Relaxed structures: Pnma BaI2(100) on Fm-3m MgS(100)

1 cell of BaI2(100) on 4 of MgS(100), with [010] along [001]; the film is strained by −2.0% and −3.1% in the plane and +2.8% along its normal. The learned potential PET-MAD placed the film on the substrate, for up to three pairs of terminations. DFT then relaxed up to 6 Å on each side of the interface, with the rest of the substrate held and the rest of the film rigid, and the same atoms of each slab alone.

The interface (10 Ba, 20 I, 28 Mg and 28 S atoms), relaxed in r2SCAN+rVV10:
86
Lattice="3.6629 3.6629 0 -7.3259 7.3259 0 0 0 53.76" pbc="T T F"
S -1.833 5.491 6.773
S 1.83 5.491 6.773
S -5.496 9.153 6.773
S -1.833 9.153 6.773
Mg -0.003 3.662 6.956
Mg 3.66 3.662 6.956
Mg -3.666 7.325 6.956
Mg -0.003 7.325 6.956
Mg 1.831 1.831 9.384
Mg -1.832 5.494 9.384
Mg 1.831 5.494 9.384
Mg -1.832 9.156 9.384
S -0.001 3.66 9.464
S -3.664 7.323 9.464
S -0.001 7.323 9.464
S -3.664 10.986 9.464
Mg 0 0 12.028
S -1.831 1.832 12.028
S 1.831 1.832 12.028
Mg -3.663 3.663 12.028
Mg 0 3.663 12.028
S -5.494 5.494 12.028
S -1.831 5.494 12.028
Mg -3.663 7.326 12.028
S 0 0 14.618
Mg -1.831 1.832 14.618
Mg 1.831 1.832 14.618
S -3.663 3.663 14.618
S 0 3.663 14.618
Mg -5.494 5.494 14.618
Mg -1.831 5.494 14.618
S -3.663 7.326 14.618
Mg 0 0 17.208
S -1.831 1.832 17.208
S 1.831 1.832 17.208
Mg -3.663 3.663 17.208
Mg 0 3.663 17.208
S -5.494 5.494 17.208
S -1.831 5.494 17.208
Mg -3.663 7.326 17.208
S -3.665 3.667 19.739
Mg -1.829 1.832 19.848
S 0.018 3.647 19.806
Mg -1.831 5.496 19.814
S -7.322 7.325 19.801
S -3.681 7.347 19.8
Mg 1.831 1.835 19.861
Mg -5.495 5.497 19.854
Mg -3.66 3.664 22.2
Mg -0.001 0.005 22.286
S -1.835 1.839 22.435
Mg -0.015 3.682 22.392
S -1.841 5.507 22.354
Mg -3.649 7.317 22.361
S -5.487 5.492 22.472
S -5.484 9.151 22.604
I -0.342 4.005 25.439
I -3.256 6.92 25.646
Ba -3.6 3.601 26.904
Ba -5.44 9.103 27.038
I -1.293 1.293 28.057
I -5.726 5.727 28.899
I -1.475 5.138 29.518
I 1.493 2.17 30.542
Ba -3.561 7.227 31.55
Ba -1.73 1.732 31.563
I -4 4.001 32.572
I -6.938 6.94 33.575
I -0.222 3.881 34.108
I -3.161 6.82 35.114
Ba 0.061 7.258 36.134
Ba -5.433 9.089 36.122
I 2.334 4.989 37.14
I -2.053 9.377 38.149
I -1.447 5.111 38.679
I 1.493 2.17 39.685
Ba -1.73 1.732 40.705
Ba -3.561 7.227 40.693
I -4 4.001 41.715
I -6.98 6.984 42.762
I -0.218 3.885 43.413
I -3.137 6.796 44.219
Ba 0.089 7.232 45.136
Ba -5.404 9.067 45.481
I -1.419 1.42 46.762
I -5.822 5.831 47.002

The strained slab of Pnma BaI2(100) alone (10 Ba and 20 I atoms), relaxed in r2SCAN+rVV10:
30
Lattice="3.6629 3.6629 0 -7.3259 7.3259 0 0 0 35.84" pbc="T T F"
I -0.328 3.992 7.044
I -3.285 6.956 7.319
Ba -3.582 3.59 8.546
Ba -5.436 9.094 8.914
I 2.337 4.984 9.828
I -5.729 5.73 10.659
I -1.496 5.158 11.291
I 1.472 2.188 12.334
Ba -3.582 7.244 13.341
Ba 1.911 5.413 13.354
I -0.359 7.681 14.363
I -3.296 10.621 15.366
I -0.243 3.899 15.899
I -3.182 6.838 16.905
Ba 0.039 7.276 17.926
Ba -5.454 9.106 17.914
I 2.312 5.006 18.932
I -2.075 9.394 19.941
I -1.469 5.128 20.471
I 1.472 2.188 21.477
Ba 1.911 5.413 22.497
Ba -3.582 7.244 22.484
I -0.359 7.681 23.506
I -7.001 7.001 24.554
I -0.24 3.903 25.204
I -3.159 6.813 26.011
Ba 0.068 7.25 26.927
Ba -5.426 9.085 27.273
I 2.222 5.101 28.553
I -5.843 5.848 28.793

The interface (10 Ba, 20 I, 28 Mg and 28 S atoms), relaxed in r2SCAN+rVV10:
86
Lattice="3.6629 3.6629 0 -7.3259 7.3259 0 0 0 56" pbc="T T F"
S -1.833 5.491 7.428
S 1.83 5.491 7.428
S -5.496 9.153 7.428
S -1.833 9.153 7.428
Mg -0.003 3.662 7.611
Mg 3.66 3.662 7.611
Mg -3.666 7.325 7.611
Mg -0.003 7.325 7.611
Mg 1.831 1.831 10.039
Mg -1.832 5.494 10.039
Mg 1.831 5.494 10.039
Mg -1.832 9.156 10.039
S -0.001 3.66 10.119
S -3.664 7.323 10.119
S -0.001 7.323 10.119
S -3.664 10.986 10.119
Mg 0 0 12.683
S -1.831 1.832 12.683
S 1.831 1.832 12.683
Mg -3.663 3.663 12.683
Mg 0 3.663 12.683
S -5.494 5.494 12.683
S -1.831 5.494 12.683
Mg -3.663 7.326 12.683
S 0 0 15.273
Mg -1.831 1.832 15.273
Mg 1.831 1.832 15.273
S -3.663 3.663 15.273
S 0 3.663 15.273
Mg -5.494 5.494 15.273
Mg -1.831 5.494 15.273
S -3.663 7.326 15.273
Mg 0 0 17.863
S -1.831 1.832 17.863
S 1.831 1.832 17.863
Mg -3.663 3.663 17.863
Mg 0 3.663 17.863
S -5.494 5.494 17.863
S -1.831 5.494 17.863
Mg -3.663 7.326 17.863
S -0.006 0.007 20.421
S -0.007 3.67 20.421
Mg -1.835 1.835 20.5
Mg 1.832 1.831 20.492
S -3.659 3.659 20.455
Mg -5.493 5.493 20.503
Mg -1.838 5.501 20.513
S -3.662 7.326 20.457
Mg 0 0 22.907
Mg -0.004 3.667 22.905
Mg -3.667 3.667 22.978
Mg -3.665 7.329 23.012
S 1.801 1.863 23.087
S -5.502 5.503 23.093
S -1.812 5.476 23.144
S -1.824 1.825 23.157
I -3.856 7.522 26.05
I -3.528 3.53 26.588
Ba -5.89 5.893 28.108
Ba -0.754 4.419 28.206
I 1.564 2.102 28.905
I -2.795 6.461 30.114
I -2.193 2.195 30.682
I -6.594 6.596 31.605
Ba 1.172 2.495 32.626
Ba -4.322 4.326 32.613
I -1.098 4.763 33.635
I -4.036 7.703 34.638
I 2.68 4.644 35.171
I -0.259 7.583 36.177
Ba -0.7 4.358 37.197
Ba -2.53 9.851 37.185
I 1.573 2.088 38.204
I -2.814 6.477 39.213
I -2.208 2.21 39.742
I -6.594 6.596 40.748
Ba 1.172 2.495 41.769
Ba -4.322 4.326 41.756
I -1.098 4.763 42.778
I -4.014 7.682 43.664
I -0.988 0.993 44.31
I -3.921 3.925 45.429
Ba -6.237 6.243 46.058
Ba -0.438 4.106 46.448
I -5.37 9.042 47.736
I -2.263 2.271 48.609

The strained slab of Pnma BaI2(100) alone (10 Ba and 20 I atoms), relaxed in r2SCAN+rVV10:
30
Lattice="3.6629 3.6629 0 -7.3259 7.3259 0 0 0 35.84" pbc="T T F"
I -3.951 7.617 6.512
I -3.515 3.517 7.404
Ba -5.919 5.921 8.646
Ba -0.784 4.448 9.099
I 1.558 2.107 9.622
I -2.851 6.516 10.836
I -2.18 2.181 11.482
I -6.595 6.596 12.333
Ba -4.323 4.327 13.341
Ba 1.171 2.495 13.354
I -1.099 4.763 14.363
I -4.037 7.703 15.366
I 2.68 4.644 15.899
I -0.26 7.583 16.905
Ba -0.701 4.358 17.925
Ba -2.531 9.851 17.913
I 1.572 2.088 18.931
I -2.815 6.477 19.94
I -2.209 2.211 20.47
I -6.595 6.596 21.476
Ba 1.171 2.495 22.496
Ba -4.323 4.327 22.484
I -1.099 4.763 23.505
I -4.015 7.683 24.392
I -0.989 0.993 25.038
I -3.922 3.925 26.157
Ba -6.238 6.244 26.786
Ba -0.438 4.106 27.176
I -5.371 9.043 28.464
I -2.264 2.271 29.337
